Relaxed structures from a DFT study of CH3CH adsorbed on Mo(110)

They can include metastable forms and reference structures, such as a clean host or a free molecule. Learned potentials proposed many of the starting structures, and made any amorphous part.

A slab (C2H4Mo64), relaxed in rev-vdW-DF2 with the first 32 atoms held:
70
Lattice="10.9074 0 0 -3.6358 10.2836 0 0 0 22.5" pbc="T T F"
Mo 0 0 6
Mo 2.727 0 6
Mo 5.454 0 6
Mo 8.181 0 6
Mo -0.909 2.571 6
Mo 1.818 2.571 6
Mo 4.545 2.571 6
Mo 7.272 2.571 6
Mo -1.818 5.142 6
Mo 0.909 5.142 6
Mo 3.636 5.142 6
Mo 6.363 5.142 6
Mo -2.727 7.713 6
Mo 0 7.713 6
Mo 2.727 7.713 6
Mo 5.454 7.713 6
Mo 0.909 1.285 8.226
Mo 3.636 1.285 8.226
Mo 6.363 1.285 8.226
Mo 9.089 1.285 8.226
Mo 0 3.856 8.226
Mo 2.727 3.856 8.226
Mo 5.454 3.856 8.226
Mo 8.181 3.856 8.226
Mo -0.909 6.427 8.226
Mo 1.818 6.427 8.226
Mo 4.545 6.427 8.226
Mo 7.272 6.427 8.226
Mo -1.818 8.998 8.226
Mo 0.909 8.998 8.226
Mo 3.636 8.998 8.226
Mo 6.363 8.998 8.226
Mo 9.087 5.126 10.442
Mo 0.002 0.002 10.456
Mo 5.467 0.006 10.456
Mo 8.186 0.003 10.458
Mo -0.907 2.57 10.46
Mo 1.818 2.571 10.458
Mo 4.544 2.573 10.466
Mo 7.27 2.569 10.471
Mo 0.904 5.139 10.469
Mo 3.634 5.146 10.455
Mo 6.362 5.144 10.467
Mo -2.722 7.707 10.47
Mo -0.003 7.717 10.469
Mo 2.723 7.722 10.476
Mo 5.454 7.716 10.457
Mo -0.895 10.278 10.477
Mo 0.91 1.286 12.607
Mo 3.632 1.314 12.576
Mo 6.374 1.283 12.597
Mo 9.099 1.284 12.598
Mo 0.002 3.881 12.6
Mo 2.722 3.858 12.618
Mo 5.455 3.857 12.591
Mo 8.195 3.859 12.6
Mo -0.874 6.44 12.646
Mo 1.907 6.37 12.594
Mo 4.544 6.437 12.62
Mo 7.263 6.416 12.575
Mo -1.876 9.036 12.647
Mo 3.647 8.994 12.602
Mo 6.361 8.998 12.606
Mo 0.947 8.998 12.703
C -0.493 8.044 14.075
H -0.734 7.01 14.542
H 1.037 9.535 14.721
C 0.246 8.812 15.149
H -0.408 9.506 15.699
H 0.801 8.166 15.846

A slab (C2H4Mo64), relaxed in rev-vdW-DF2 with the first 32 atoms held:
70
Lattice="10.9074 0 0 -3.6358 10.2836 0 0 0 22.5" pbc="T T F"
Mo 0 0 6
Mo 2.727 0 6
Mo 5.454 0 6
Mo 8.181 0 6
Mo -0.909 2.571 6
Mo 1.818 2.571 6
Mo 4.545 2.571 6
Mo 7.272 2.571 6
Mo -1.818 5.142 6
Mo 0.909 5.142 6
Mo 3.636 5.142 6
Mo 6.363 5.142 6
Mo -2.727 7.713 6
Mo 0 7.713 6
Mo 2.727 7.713 6
Mo 5.454 7.713 6
Mo 0.909 1.285 8.226
Mo 3.636 1.285 8.226
Mo 6.363 1.285 8.226
Mo 9.089 1.285 8.226
Mo 0 3.856 8.226
Mo 2.727 3.856 8.226
Mo 5.454 3.856 8.226
Mo 8.181 3.856 8.226
Mo -0.909 6.427 8.226
Mo 1.818 6.427 8.226
Mo 4.545 6.427 8.226
Mo 7.272 6.427 8.226
Mo -1.818 8.998 8.226
Mo 0.909 8.998 8.226
Mo 3.636 8.998 8.226
Mo 6.363 8.998 8.226
Mo 7.286 2.579 10.442
Mo 0 0 10.458
Mo 5.448 0.002 10.469
Mo 8.182 0.006 10.469
Mo -0.907 2.569 10.459
Mo 1.817 2.568 10.456
Mo 4.552 2.569 10.47
Mo -1.817 5.144 10.471
Mo 0.908 5.136 10.458
Mo 3.633 5.14 10.457
Mo 6.361 5.142 10.467
Mo -0.001 7.699 10.456
Mo 2.717 7.714 10.476
Mo 5.449 7.713 10.455
Mo 8.178 7.713 10.466
Mo -0.899 10.272 10.477
Mo 6.362 1.248 12.647
Mo 0.909 1.285 12.606
Mo 3.581 1.329 12.647
Mo 9.067 1.276 12.6
Mo 0.004 3.848 12.598
Mo 8.183 3.842 12.6
Mo 2.727 3.857 12.606
Mo 5.461 3.868 12.575
Mo -0.903 6.418 12.597
Mo 1.825 6.418 12.602
Mo 4.536 6.425 12.62
Mo 7.271 6.426 12.591
Mo 3.719 8.933 12.594
Mo -1.847 8.993 12.576
Mo 6.359 9.002 12.618
Mo 0.921 8.962 12.704
C 4.978 0.355 14.076
H 5.876 0.922 14.542
H 0.441 8.7 14.719
C 0.861 9.688 15.147
H -0.012 10.074 15.697
H 1.652 9.376 15.847

A slab (C2H4Mo64), relaxed in rev-vdW-DF2 with the first 32 atoms held:
70
Lattice="10.9074 0 0 -3.6358 10.2836 0 0 0 22.5" pbc="T T F"
Mo 0 0 6
Mo 2.727 0 6
Mo 5.454 0 6
Mo 8.181 0 6
Mo -0.909 2.571 6
Mo 1.818 2.571 6
Mo 4.545 2.571 6
Mo 7.272 2.571 6
Mo -1.818 5.142 6
Mo 0.909 5.142 6
Mo 3.636 5.142 6
Mo 6.363 5.142 6
Mo -2.727 7.713 6
Mo 0 7.713 6
Mo 2.727 7.713 6
Mo 5.454 7.713 6
Mo 0.909 1.285 8.226
Mo 3.636 1.285 8.226
Mo 6.363 1.285 8.226
Mo 9.089 1.285 8.226
Mo 0 3.856 8.226
Mo 2.727 3.856 8.226
Mo 5.454 3.856 8.226
Mo 8.181 3.856 8.226
Mo -0.909 6.427 8.226
Mo 1.818 6.427 8.226
Mo 4.545 6.427 8.226
Mo 7.272 6.427 8.226
Mo -1.818 8.998 8.226
Mo 0.909 8.998 8.226
Mo 3.636 8.998 8.226
Mo 6.363 8.998 8.226
Mo 7.271 10.255 10.435
Mo 2.716 0.001 10.472
Mo 8.184 0.002 10.467
Mo -0.903 2.553 10.478
Mo 1.812 2.573 10.476
Mo 4.538 2.58 10.472
Mo 7.274 2.572 10.454
Mo 0.924 5.134 10.474
Mo 3.646 5.145 10.456
Mo 6.366 5.141 10.462
Mo 9.086 5.143 10.451
Mo -0.001 7.712 10.459
Mo 2.726 7.712 10.464
Mo 5.448 7.703 10.472
Mo 8.18 7.71 10.457
Mo 1.819 10.282 10.452
Mo 3.707 1.222 12.579
Mo 6.358 1.283 12.611
Mo 9.085 1.286 12.59
Mo -0.086 3.932 12.626
Mo 5.481 3.851 12.583
Mo 8.177 3.858 12.617
Mo -0.917 6.441 12.61
Mo 1.821 6.44 12.595
Mo 4.539 6.42 12.6
Mo 7.275 6.428 12.591
Mo -1.82 9.014 12.609
Mo 0.916 8.991 12.611
Mo 3.637 8.998 12.598
Mo 6.384 9.014 12.596
Mo 0.938 1.293 12.684
Mo 2.7 3.854 12.713
C 1.241 2.892 14.093
H 0.273 3.369 14.521
H 3.321 3.616 14.616
C 2.343 3.158 15.085
H 2.747 2.245 15.548
H 2.071 3.892 15.858

A slab (C2H4Mo64), relaxed in rev-vdW-DF2 with the first 32 atoms held:
70
Lattice="10.9074 0 0 -3.6358 10.2836 0 0 0 22.5" pbc="T T F"
Mo 0 0 6
Mo 2.727 0 6
Mo 5.454 0 6
Mo 8.181 0 6
Mo -0.909 2.571 6
Mo 1.818 2.571 6
Mo 4.545 2.571 6
Mo 7.272 2.571 6
Mo -1.818 5.142 6
Mo 0.909 5.142 6
Mo 3.636 5.142 6
Mo 6.363 5.142 6
Mo -2.727 7.713 6
Mo 0 7.713 6
Mo 2.727 7.713 6
Mo 5.454 7.713 6
Mo 0.909 1.285 8.226
Mo 3.636 1.285 8.226
Mo 6.363 1.285 8.226
Mo 9.089 1.285 8.226
Mo 0 3.856 8.226
Mo 2.727 3.856 8.226
Mo 5.454 3.856 8.226
Mo 8.181 3.856 8.226
Mo -0.909 6.427 8.226
Mo 1.818 6.427 8.226
Mo 4.545 6.427 8.226
Mo 7.272 6.427 8.226
Mo -1.818 8.998 8.226
Mo 0.909 8.998 8.226
Mo 3.636 8.998 8.226
Mo 6.363 8.998 8.226
Mo 4.531 10.276 10.442
Mo 2.728 0.003 10.456
Mo 5.452 0.002 10.459
Mo 10.9 0.003 10.47
Mo -0.903 2.569 10.469
Mo 1.808 2.583 10.477
Mo 4.545 2.571 10.458
Mo 7.27 2.565 10.469
Mo -1.808 5.141 10.476
Mo 3.639 5.142 10.466
Mo 6.367 5.142 10.455
Mo 0.91 5.156 10.455
Mo -2.724 7.714 10.457
Mo 0.001 7.719 10.458
Mo 2.725 7.711 10.471
Mo 5.456 7.713 10.467
Mo 0.964 1.243 12.647
Mo 3.636 1.286 12.606
Mo 6.386 1.295 12.6
Mo 9.09 1.323 12.647
Mo 2.755 3.862 12.576
Mo 5.457 3.852 12.618
Mo 8.097 3.922 12.595
Mo -0.917 6.438 12.602
Mo 1.812 6.437 12.597
Mo 4.546 6.428 12.591
Mo 7.281 6.429 12.62
Mo -1.817 8.998 12.606
Mo 0.905 9.007 12.599
Mo 3.634 9.013 12.6
Mo 6.355 8.987 12.574
Mo -0.012 3.893 12.701
C -0.433 2.218 14.076
H 9.583 1.646 14.544
H 0.46 4.162 14.717
C 0.043 3.174 15.146
H 0.914 2.79 15.699
H -0.752 3.482 15.842

A slab (C2H4Mo64), relaxed in rev-vdW-DF2 with the first 32 atoms held:
70
Lattice="10.9074 0 0 -3.6358 10.2836 0 0 0 22.5" pbc="T T F"
Mo 0 0 6
Mo 2.727 0 6
Mo 5.454 0 6
Mo 8.181 0 6
Mo -0.909 2.571 6
Mo 1.818 2.571 6
Mo 4.545 2.571 6
Mo 7.272 2.571 6
Mo -1.818 5.142 6
Mo 0.909 5.142 6
Mo 3.636 5.142 6
Mo 6.363 5.142 6
Mo -2.727 7.713 6
Mo 0 7.713 6
Mo 2.727 7.713 6
Mo 5.454 7.713 6
Mo 0.909 1.285 8.226
Mo 3.636 1.285 8.226
Mo 6.363 1.285 8.226
Mo 9.089 1.285 8.226
Mo 0 3.856 8.226
Mo 2.727 3.856 8.226
Mo 5.454 3.856 8.226
Mo 8.181 3.856 8.226
Mo -0.909 6.427 8.226
Mo 1.818 6.427 8.226
Mo 4.545 6.427 8.226
Mo 7.272 6.427 8.226
Mo -1.818 8.998 8.226
Mo 0.909 8.998 8.226
Mo 3.636 8.998 8.226
Mo 6.363 8.998 8.226
Mo 1.82 2.546 10.441
Mo 5.478 7.719 10.441
Mo 0 0 10.466
Mo 8.18 0 10.467
Mo -0.91 2.572 10.467
Mo 4.536 2.571 10.469
Mo 7.269 2.573 10.46
Mo -1.817 5.144 10.458
Mo 0.912 5.129 10.472
Mo 3.632 5.144 10.479
Mo 6.359 5.15 10.469
Mo -2.723 7.712 10.459
Mo -0.001 7.713 10.458
Mo 2.74 7.714 10.471
Mo -0.907 10.28 10.459
Mo 1.816 10.282 10.459
Mo 0.928 1.302 12.592
Mo 3.637 1.296 12.604
Mo 6.359 1.293 12.605
Mo 9.099 1.278 12.601
Mo 5.51 3.817 12.606
Mo -0.015 3.86 12.593
Mo 2.731 3.864 12.648
Mo 8.172 3.857 12.606
Mo -0.915 6.422 12.611
Mo 4.539 6.42 12.648
Mo 7.261 6.422 12.603
Mo 1.754 6.472 12.645
Mo -1.821 9 12.59
Mo 0.912 9.004 12.611
Mo 3.627 9.01 12.593
Mo 6.353 8.974 12.592
C 3.137 5.492 14.092
H 2.219 6.144 14.462
H 4.606 4.451 15.346
C 3.715 5.09 15.454
H 2.974 4.528 16.05
H 4.013 5.978 16.038
